Relaxed structures from a DFT study of PH3 adsorbed on amorphous Al2O3 with 7.2 OH per nm²

They can include metastable forms and reference structures, such as a clean host or a free molecule. Learned potentials proposed many of the starting structures, and made any amorphous part.

A slab (Al36H17O61P), relaxed in r2SCAN+rVV10 with the first 52 atoms held:
115
Lattice="10.3634 0 0 -0.0736 10.699 0 0 0 29" pbc="T T F"
H 0.559 4.656 5
H 9.607 0.713 5.199
H 5.632 10.403 5.731
O 0.467 5.129 5.829
O 9.748 10.666 5.761
H 9.216 6.821 6.071
O 5.081 10.394 6.52
H 5.85 3.325 6.611
H 1.074 0.032 6.696
O 8.667 6.339 6.703
O 9.895 2.857 6.856
O 7.309 9.059 6.923
O 7.394 1.112 7.008
O 5.21 2.731 7.013
O 2.407 3.369 7.13
Al 9.449 4.684 7.081
Al 1.776 5.05 7.104
O 2.843 6.349 7.106
Al 8.641 10.293 7.097
O 1.708 0.529 7.281
Al 1.059 2.227 7.485
Al 5.694 1.061 7.626
O 7.882 4.029 7.639
O 9.609 8.793 7.656
Al 8.473 2.212 7.85
Al 5.698 9.097 7.78
Al 8.071 7.673 7.858
O 3.776 9.044 8.201
Al 3.864 3.176 8.336
O 0.419 4.942 8.326
O 9.387 0.712 8.424
Al 3.141 7.388 8.432
O 4.031 1.361 8.509
O 6.329 7.542 8.528
Al 2.936 10.63 8.5
O 5.972 10.427 8.972
Al 6.879 4.149 9.114
O 0.801 2.328 9.245
O 5.134 4.168 9.174
Al 10.305 8.272 9.16
O 1.593 7.613 9.329
O 9.011 7.104 9.36
O 7.605 2.534 9.503
O 2.728 4.054 9.619
Al 0.226 0.58 9.739
O 4.096 6.629 9.674
Al 0.954 4.024 9.782
O 1.936 10.629 9.955
O 7.274 5.504 10.122
Al 5.875 6.843 10.183
O 9.971 9.604 10.252
Al 4.009 4.947 10.604
Al 5.893 10.122 10.643
Al 8.886 5.94 10.718
O 10.047 4.545 10.954
Al 8.026 1.818 11.086
Al 1.992 7.265 11.079
O 9.751 1.326 11.214
O 6.374 8.447 11.197
O 4.392 10.534 11.5
O 6.889 0.563 11.577
O 2.478 5.647 11.566
O 5.234 5.972 11.616
O 0.266 7.421 11.656
Al 2.556 10.394 11.685
O 4.522 3.558 11.756
Al 10.096 9.125 11.897
O 2.743 8.53 12.056
O 7.67 3.124 12.191
O 2.312 1.427 12.328
O 8.599 5.931 12.538
O 0.886 10.222 12.53
Al 0.406 1.202 12.714
Al 3.502 2.588 12.829
Al 6.029 3.333 12.763
Al 9.623 4.356 12.814
Al 7.065 8.487 12.878
Al 5.351 0.231 13.04
O 8.814 8.633 12.961
Al 2.265 5.346 13.307
Al 5.142 6.131 13.318
O 0.284 2.909 13.36
Al 9.964 7.021 13.436
O 5.083 1.911 13.495
O 0.544 5.491 13.523
H 1.226 3.253 13.657
O 2.627 3.732 13.8
O 6.482 7.147 13.838
O 6.621 9.983 13.784
O 9.419 0.904 13.936
O 6.034 4.697 13.895
O 3.5 6.555 13.876
Al 2.86 8.324 13.924
O 3.893 9.98 13.908
O 1.002 8.031 14.15
Al 7.624 5.635 14.262
O 8.655 4.134 14.38
Al 8.051 10.637 14.639
Al 9.182 2.503 14.866
O 8.93 6.789 14.941
H 3.904 10.054 14.878
H 0.841 8.341 15.049
O 7.617 1.548 15.348
H 8.656 7.641 15.341
O 3.024 8.594 15.689
O 8.478 9.425 15.814
H 6.922 1.777 15.962
O 10.084 2.472 16.332
H 2.986 7.839 16.274
H 0.39 3.135 16.497
H 9.027 9.703 16.55
P 6.749 5.495 16.757
H 5.373 5.651 17.028
H 6.912 4.248 17.398
H 7.238 6.3 17.809

A slab (Al36H17O61P), relaxed in r2SCAN+rVV10 with the first 52 atoms held:
115
Lattice="10.3634 0 0 -0.0736 10.699 0 0 0 29" pbc="T T F"
H 0.559 4.656 5
H 9.607 0.713 5.199
H 5.632 10.403 5.731
O 0.467 5.129 5.829
O 9.748 10.666 5.761
H 9.216 6.821 6.071
O 5.081 10.394 6.52
H 5.85 3.325 6.611
H 1.074 0.032 6.696
O 8.667 6.339 6.703
O 9.895 2.857 6.856
O 7.309 9.059 6.923
O 7.394 1.112 7.008
O 5.21 2.731 7.013
O 2.407 3.369 7.13
Al 9.449 4.684 7.081
Al 1.776 5.05 7.104
O 2.843 6.349 7.106
Al 8.641 10.293 7.097
O 1.708 0.529 7.281
Al 1.059 2.227 7.485
Al 5.694 1.061 7.626
O 7.882 4.029 7.639
O 9.609 8.793 7.656
Al 8.473 2.212 7.85
Al 5.698 9.097 7.78
Al 8.071 7.673 7.858
O 3.776 9.044 8.201
Al 3.864 3.176 8.336
O 0.419 4.942 8.326
O 9.387 0.712 8.424
Al 3.141 7.388 8.432
O 4.031 1.361 8.509
O 6.329 7.542 8.528
Al 2.936 10.63 8.5
O 5.972 10.427 8.972
Al 6.879 4.149 9.114
O 0.801 2.328 9.245
O 5.134 4.168 9.174
Al 10.305 8.272 9.16
O 1.593 7.613 9.329
O 9.011 7.104 9.36
O 7.605 2.534 9.503
O 2.728 4.054 9.619
Al 0.226 0.58 9.739
O 4.096 6.629 9.674
Al 0.954 4.024 9.782
O 1.936 10.629 9.955
O 7.274 5.504 10.122
Al 5.875 6.843 10.183
O 9.971 9.604 10.252
Al 4.009 4.947 10.604
Al 5.893 10.122 10.643
Al 8.886 5.939 10.717
O 10.046 4.545 10.953
Al 8.027 1.818 11.086
Al 1.992 7.265 11.079
O 9.751 1.325 11.214
O 6.374 8.447 11.196
O 4.392 10.533 11.5
O 6.89 0.563 11.577
O 2.478 5.647 11.566
O 5.234 5.972 11.616
O 0.267 7.421 11.656
Al 2.556 10.394 11.685
O 4.524 3.557 11.756
Al 10.097 9.125 11.897
O 2.744 8.53 12.057
O 7.672 3.124 12.193
O 2.313 1.427 12.327
O 8.6 5.93 12.538
O 0.886 10.222 12.53
Al 0.407 1.202 12.713
Al 3.503 2.588 12.829
Al 6.03 3.332 12.763
Al 9.622 4.355 12.814
Al 7.066 8.486 12.876
Al 5.351 0.231 13.04
O 8.814 8.634 12.96
Al 2.265 5.346 13.306
Al 5.142 6.131 13.317
O 0.285 2.91 13.357
Al 9.966 7.02 13.435
O 5.084 1.91 13.495
O 0.545 5.49 13.523
H 1.226 3.253 13.656
O 2.628 3.732 13.799
O 6.483 7.147 13.837
O 6.62 9.98 13.783
O 9.419 0.905 13.935
O 6.035 4.696 13.896
O 3.5 6.553 13.875
Al 2.862 8.323 13.924
O 3.891 9.981 13.908
O 1.003 8.03 14.152
Al 7.625 5.635 14.262
O 8.656 4.134 14.382
Al 8.052 10.635 14.635
Al 9.179 2.502 14.867
O 8.93 6.79 14.941
H 3.902 10.058 14.878
H 0.84 8.336 15.051
O 7.614 1.544 15.344
H 8.656 7.643 15.339
O 3.031 8.589 15.689
O 8.483 9.424 15.81
H 6.924 1.77 15.965
O 10.084 2.465 16.33
H 2.984 7.833 16.273
H 0.391 3.126 16.494
H 9.033 9.705 16.544
P 6.719 5.505 16.739
H 5.358 5.792 16.977
H 6.739 4.236 17.358
H 7.255 6.236 17.82

A slab (Al36H17O61P), relaxed in r2SCAN+rVV10 with the first 52 atoms held:
115
Lattice="10.3634 0 0 -0.0736 10.699 0 0 0 29" pbc="T T F"
H 0.559 4.656 5
H 9.607 0.713 5.199
H 5.632 10.403 5.731
O 0.467 5.129 5.829
O 9.748 10.666 5.761
H 9.216 6.821 6.071
O 5.081 10.394 6.52
H 5.85 3.325 6.611
H 1.074 0.032 6.696
O 8.667 6.339 6.703
O 9.895 2.857 6.856
O 7.309 9.059 6.923
O 7.394 1.112 7.008
O 5.21 2.731 7.013
O 2.407 3.369 7.13
Al 9.449 4.684 7.081
Al 1.776 5.05 7.104
O 2.843 6.349 7.106
Al 8.641 10.293 7.097
O 1.708 0.529 7.281
Al 1.059 2.227 7.485
Al 5.694 1.061 7.626
O 7.882 4.029 7.639
O 9.609 8.793 7.656
Al 8.473 2.212 7.85
Al 5.698 9.097 7.78
Al 8.071 7.673 7.858
O 3.776 9.044 8.201
Al 3.864 3.176 8.336
O 0.419 4.942 8.326
O 9.387 0.712 8.424
Al 3.141 7.388 8.432
O 4.031 1.361 8.509
O 6.329 7.542 8.528
Al 2.936 10.63 8.5
O 5.972 10.427 8.972
Al 6.879 4.149 9.114
O 0.801 2.328 9.245
O 5.134 4.168 9.174
Al 10.305 8.272 9.16
O 1.593 7.613 9.329
O 9.011 7.104 9.36
O 7.605 2.534 9.503
O 2.728 4.054 9.619
Al 0.226 0.58 9.739
O 4.096 6.629 9.674
Al 0.954 4.024 9.782
O 1.936 10.629 9.955
O 7.274 5.504 10.122
Al 5.875 6.843 10.183
O 9.971 9.604 10.252
Al 4.009 4.947 10.604
Al 5.883 10.121 10.642
Al 8.892 5.934 10.701
O 10.055 4.547 10.953
Al 8.012 1.817 11.089
Al 1.99 7.266 11.083
O 9.741 1.327 11.211
O 6.368 8.45 11.193
O 4.384 10.536 11.5
O 6.884 0.553 11.577
O 2.476 5.647 11.568
O 5.234 5.97 11.62
O 0.271 7.42 11.664
Al 2.55 10.396 11.688
O 4.51 3.57 11.772
Al 10.095 9.12 11.895
O 2.734 8.533 12.064
O 7.628 3.121 12.183
O 2.305 1.426 12.325
O 8.612 5.926 12.511
O 0.876 10.224 12.533
Al 0.394 1.203 12.712
Al 3.49 2.587 12.832
Al 6.009 3.335 12.785
Al 9.673 4.365 12.809
Al 7.062 8.509 12.874
O 8.813 8.611 12.948
Al 5.346 0.236 13.041
O 0.298 2.915 13.336
Al 2.266 5.351 13.311
Al 5.128 6.142 13.324
O 5.067 1.913 13.499
O 0.548 5.516 13.538
Al 9.957 7.043 13.465
H 1.243 3.248 13.656
O 2.617 3.734 13.801
O 6.486 7.147 13.804
O 6.617 9.994 13.789
O 9.401 0.917 13.932
O 6.045 4.717 13.919
O 3.489 6.564 13.877
Al 2.847 8.332 13.932
O 3.887 9.987 13.909
Al 7.641 5.632 14.094
O 0.982 8.052 14.185
O 8.655 4.138 14.343
Al 8.041 10.647 14.666
Al 9.166 2.511 14.855
O 8.849 6.746 14.941
H 3.922 10.043 14.88
H 0.81 8.422 15.063
H 8.56 7.597 15.339
O 7.611 1.563 15.366
O 3.045 8.596 15.691
O 8.471 9.4 15.786
H 7.029 1.764 16.099
O 10.146 2.489 16.269
H 3.038 7.837 16.274
H 9.237 9.583 16.348
H 0.275 3.272 16.515
H 2.054 0.572 16.552
P 1.056 10.45 17.234
H 2.013 9.806 18.052
H 0.758 0.727 18.187
